Relaxed surfaces of SSr5Pd4 (Immm)

Miller indices refer to the conventional cell with roughly a = 4.4 Å, b = 29.6 Å, c = 4.2 Å. A slab's termination, or an adsorbate's site, needn't be the most stable one. Unless it was free, the lattice is the bulk crystal's, which may come from another functional.

A (010) slab (4 Pd, 1 S and 5 Sr atoms), relaxed in r2SCAN with the first 3 atoms held:
10
Lattice="4.2193 0 0 0 4.4156 0 0 0 27.2745" pbc="T T F"
Pd 2.11 2.208 11.388
Pd 2.11 0 13.075
Sr 0 2.208 13.833
S 0 0 7.706
Sr 2.11 2.208 7.875
Sr 0 0 10.643
Sr 2.11 0 16.383
Pd 0 2.208 17.16
Pd 0 0 18.762
Sr 2.11 2.208 19.611

A (010) slab (4 Pd, 1 S and 5 Sr atoms), relaxed in r2SCAN:
10
Lattice="4.2193 0 0 0 4.4156 0 0 0 27.6653" pbc="T T F"
Sr 2.11 0 7.663
Pd 0 2.208 8.499
Pd 0 0 10.123
Sr 2.11 2.208 10.878
Sr 0 0 13.833
S 2.11 2.208 13.833
Sr 2.11 2.208 16.788
Pd 0 0 17.542
Pd 0 2.208 19.166
Sr 2.11 0 20.003
